Relaxed point defects in BeSnSb2 (I-42d)

Each is one defect in a periodic cell, named by the atoms that it adds and removes. Nearby atoms may have rearranged, and its site needn't be the most stable one. Unless it was free, the lattice is the bulk crystal's, which may come from another functional.

Sn in place of one Be atom (Be11Sb24Sn13, charge +2), loosely relaxed in r2SCAN+rVV10:
48
Lattice="3.0268 -9.0804 -6.0704 3.0268 9.0804 -6.0704 9.0804 -3.0268 6.0704" pbc="T T T"
Be 6.096 -3.09 -9.063
Be 6.015 3.092 -9.062
Sn 9.153 -0.051 -9.016
Sb 7.549 -1.833 -7.561
Sb 4.563 1.835 -7.569
Sb 4.546 -4.229 -7.546
Sn 6.148 -6.008 -6.094
Be 9.083 -3.022 -6.083
Sn 6.072 0.015 -6.057
Sn 12.078 0.055 -6.017
Sn 6.067 5.987 -6.016
Sb 4.253 -1.517 -4.576
Sb 10.259 -1.514 -4.563
Sb 7.89 1.527 -4.552
Sb 7.91 -4.503 -4.525
Sb 4.197 4.506 -4.545
Sb 4.42 -7.397 -4.358
Sb 13.73 -4.712 -4.372
Be 9.093 -6.052 -3.052
Be 3.09 0.043 -3.111
Be 9.066 -0.008 -3.056
Sn 12.031 2.961 -3.097
Be 9.008 5.986 -3.124
Sn 6.051 -3.016 -3.028
Sn 12.03 -2.967 -2.953
Sn 6.052 3.02 -3.045
Sb 10.411 -10.741 -1.717
Sb 1.673 -1.376 -1.707
Sb 7.593 -7.223 -1.504
Sb 10.561 -4.86 -1.49
Sb 4.55 -4.847 -1.499
Sb 7.57 -1.199 -1.524
Sb 4.548 1.188 -1.522
Sb 10.576 1.162 -1.516
Sb 7.543 4.87 -1.535
Sn 9.005 2.982 -0.076
Sn 12.102 -12.1 -0.002
Be 6.05 -6.068 -0.026
Be 12.106 -6.032 -0.012
Sn 9.059 -3.023 0.001
Be 6.059 -0.012 -0.029
Be 12.108 -0.013 -0.02
Sb 10.928 -7.548 1.509
Sb 7.235 -4.552 1.481
Sb 4.841 -1.506 1.486
Sb 10.902 -1.517 1.492
Sb 7.218 1.507 1.499
Sn 9.131 0.073 2.968

Sb in place of one Sn atom (Be32Sb65Sn31, charge +1), relaxed in r2SCAN+rVV10:
128
Lattice="12.1072 12.1072 0 -12.1072 12.1072 0 -12.1072 0 12.1409" pbc="T T T"
Sn -3.023 3.03 0.007
Be 0.006 6.036 0.007
Sn -9.08 9.09 0.015
Sn 9.073 9.083 0.002
Be 0.003 12.093 0.008
Sn -9.071 15.137 0.004
Sn -3.026 15.144 0
Be -6.051 18.143 0
Be 6.055 18.147 0
Be -0.002 18.153 0.006
Sb -1.202 4.534 1.546
Sb -4.853 7.568 1.499
Sb 1.199 7.562 1.509
Sb -7.247 10.597 1.537
Sb -1.2 10.591 1.532
Sb 4.858 10.587 1.526
Sb -10.912 13.616 1.497
Sb -4.857 13.62 1.499
Sb 1.202 13.621 1.504
Sb 7.248 13.621 1.507
Sb -7.245 16.643 1.534
Sb -1.195 16.648 1.534
Sb 4.851 16.65 1.531
Sb -4.861 19.67 1.505
Sb 1.199 19.683 1.52
Sb -1.197 22.699 1.523
Sn -9.081 6.065 3.046
Sn -3.033 6.059 3.043
Sn 3.033 6.054 3.032
Be -6.052 9.068 3.034
Be -0.002 9.065 3.036
Sn -9.073 12.138 3.029
Sn -3.034 12.115 3.029
Sn 3.035 12.109 3.03
Sn 9.069 12.084 3.024
Be -12.088 15.114 3.037
Be -6.049 15.12 3.035
Be 0 15.12 3.036
Be 6.046 15.121 3.034
Sn -3.034 18.164 3.029
Be -6.062 21.167 3.033
Be -0.026 21.179 3.039
Sb -10.576 10.269 4.542
Sb -1.515 13.938 4.549
Sb -13.65 13.952 4.534
Sb -1.517 19.983 4.55
Sb -4.546 4.227 4.552
Sb -7.567 7.894 4.552
Sb -1.512 7.881 4.555
Sb -4.543 10.283 4.553
Sb 1.515 10.282 4.55
Sb -7.559 13.941 4.556
Sb 4.542 13.938 4.553
Sb -10.593 16.338 4.552
Sb -4.537 16.334 4.558
Sb 1.511 16.341 4.557
Sb -7.57 19.992 4.557
Sb -4.551 22.383 4.555
Be -3.027 21.165 6.048
Sn -6.048 0.01 6.071
Sn -12.11 6.063 6.073
Sn -6.054 6.063 6.078
Be -9.074 9.065 6.092
Be -3.024 9.068 6.069
Sb -12.107 12.121 6.071
Sn -6.057 12.108 6.07
Sn 0.002 12.114 6.071
Be -15.141 15.124 6.091
Be -9.077 15.125 6.052
Be -3.022 15.118 6.072
Be 3.028 15.119 6.069
Sn -12.099 18.164 6.071
Sn -6.048 18.17 6.067
Be -9.081 21.174 6.073
Sb -7.882 4.534 7.573
Sb -10.271 7.556 7.602
Sb -4.222 7.569 7.602
Sb -13.949 10.565 7.586
Sb -7.876 10.586 7.579
Sb -1.827 10.59 7.577
Sb -16.335 13.623 7.606
Sb -10.257 13.642 7.628
Sb -4.227 13.617 7.6
Sb 1.831 13.622 7.607
Sb -7.887 16.65 7.575
Sb -1.829 16.647 7.575
Sb -13.936 16.652 7.572
Sb -10.277 19.673 7.606
Sb -4.215 19.675 7.61
Sb -7.879 22.701 7.571
Sn -12.103 3.04 9.111
Sn -6.053 3.035 9.111
Be -9.079 6.031 9.109
Sn -18.158 9.087 9.095
Sn -12.078 9.079 9.108
Sn -6.052 9.08 9.113
Be -15.127 12.114 9.102
Be -9.082 12.066 9.108
Be -3.028 12.093 9.105
Sn -12.13 15.149 9.117
Sn -6.056 15.144 9.091
Be -15.136 18.149 9.107
Be -3.025 18.142 9.108
Be -9.081 18.151 9.108
Sn -12.11 21.189 9.113
Be -9.081 24.197 9.106
Sb -10.589 4.859 10.633
Sb -7.566 7.248 10.623
Sb -13.618 7.256 10.619
Sb -16.638 10.912 10.607
Sb -10.593 10.912 10.633
Sb -4.54 10.913 10.622
Sb -19.673 13.306 10.622
Sb -13.619 13.306 10.632
Sb -7.571 13.315 10.612
Sb -1.514 13.311 10.624
Sb -16.644 16.968 10.622
Sb -10.593 16.971 10.623
Sb -4.541 16.963 10.625
Sb -13.625 19.362 10.63
Sb -7.566 19.369 10.627
Sb -10.591 23.015 10.627
Sn -15.13 9.091 12.128
Sn -9.077 9.075 12.139
Be -18.153 12.094 12.134
Be -6.055 12.088 12.137
Sn -9.083 15.139 12.131
Be -12.106 24.199 12.135

Be in place of one Sn atom (Be33Sb64Sn31, charge -2), relaxed in r2SCAN+rVV10:
128
Lattice="12.1072 12.1072 0 -12.1072 12.1072 0 -12.1072 0 12.1409" pbc="T T T"
Sn -3.033 3.04 0.017
Sn 3.012 3.029 0.018
Be -0.013 6.037 0.004
Sn -9.083 9.085 0.012
Be -12.11 12.094 0.02
Be -6.054 18.153 0
Sn -3.012 21.218 0.024
Sb -4.861 7.566 1.503
Sb 1.203 7.568 1.496
Sb -1.199 10.591 1.527
Sb 4.856 10.592 1.531
Sb -10.909 13.612 1.533
Sb -4.854 13.623 1.496
Sb 1.195 13.62 1.488
Sb 7.274 13.601 1.524
Sb 4.858 16.639 1.535
Sb -7.254 16.655 1.538
Sb -1.201 16.651 1.536
Sb -4.847 19.674 1.504
Sb 1.187 19.688 1.521
Sb -1.182 4.517 1.563
Sb -7.271 10.607 1.554
Sb -1.191 22.716 1.582
Be -6.039 3.01 3.038
Sn -9.075 6.065 3.031
Sn -3.025 6.052 3.032
Be -6.062 9.066 3.036
Be 0 9.065 3.031
Sn -3.025 12.109 3.034
Sn 3.032 12.122 3.032
Be -6.052 15.122 3.035
Be 0.006 15.121 3.031
Be -6.042 21.18 3.038
Be -12.046 9.118 3.1
Sn -9.135 12.063 3.111
Sn -15.06 12.189 3.123
Be -12.152 15.062 3.102
Sn -9.086 18.167 3.053
Sn -3.011 18.182 3.06
Sb 1.514 10.289 4.549
Sb -7.579 13.943 4.535
Sb -4.519 22.407 4.537
Sb -4.505 4.205 4.562
Sb -7.593 7.906 4.562
Sb -1.511 7.878 4.553
Sb -4.546 10.288 4.558
Sb -1.513 13.94 4.552
Sb 4.544 13.942 4.56
Sb -10.595 16.315 4.56
Sb -4.547 16.347 4.559
Sb 1.51 16.349 4.554
Sb -7.557 19.995 4.557
Sb -1.507 20.031 4.572
Sb -10.764 10.46 4.737
Sb -13.418 13.769 4.766
Sn -6.05 6.059 6.046
Be -9.161 9.1 6.028
Be -15.053 15.083 6.038
Sn -12.107 6.08 6.079
Be -15.101 9.149 6.109
Be -3.028 9.064 6.067
Sn -18.144 12.114 6.07
Be -12.109 12.092 6.072
Sn -6.079 12.12 6.069
Sn -0.002 12.115 6.074
Be -9.123 15.043 6.095
Be -3.035 15.119 6.07
Be 3.022 15.128 6.069
Sn -12.116 18.149 6.074
Sn -6.059 18.17 6.101
Be -9.078 21.179 6.068
Sb -13.775 10.781 7.387
Sb -10.462 13.439 7.395
Sb -7.882 4.553 7.568
Sb -10.286 7.588 7.623
Sb -4.227 7.562 7.603
Sb -7.921 10.596 7.556
Sb -1.83 10.592 7.573
Sb -16.305 13.623 7.601
Sb -4.234 13.617 7.605
Sb 1.827 13.623 7.61
Sb -13.934 16.634 7.589
Sb -7.912 16.614 7.559
Sb -1.831 16.649 7.569
Sb -10.279 19.67 7.598
Sb -4.203 19.704 7.6
Sb -7.875 22.705 7.57
Sn -12.174 9.151 9.027
Be -15.082 12.047 9.044
Be -9.141 12.147 9.034
Sn -12.049 15.075 9.025
Sn -12.112 3.035 9.113
Sn -6.048 3.031 9.09
Be -9.081 6.05 9.105
Sn -18.155 9.087 9.111
Sn -6.06 9.103 9.085
Be -3.026 12.096 9.109
Sn -6.063 15.139 9.109
Be -15.129 18.147 9.105
Be -9.083 18.134 9.1
Be -3.026 18.157 9.104
Sn -12.099 21.193 9.108
Be -9.078 24.199 9.109
Sb -10.593 4.862 10.628
Sb -13.608 7.279 10.606
Sb -7.562 7.271 10.623
Sb -16.632 10.926 10.604
Sb -10.609 10.916 10.583
Sb -4.542 10.91 10.627
Sb -19.676 13.321 10.627
Sb -13.614 13.313 10.59
Sb -7.591 13.295 10.596
Sb -1.516 13.313 10.636
Sb -10.615 16.943 10.598
Sb -16.65 16.968 10.624
Sb -4.54 16.966 10.62
Sb -13.624 19.373 10.631
Sb -7.575 19.362 10.621
Sb -10.595 23.022 10.633
Sn -15.142 9.085 12.131
Sn -9.097 9.107 12.123
Be -18.162 12.088 12.136
Be -12.112 12.092 12.117
Be -6.06 12.106 12.136
Sn -15.123 15.134 12.127
Sn -9.08 15.142 12.126
Be -12.101 18.15 12.139
Be -6.058 18.146 12.137
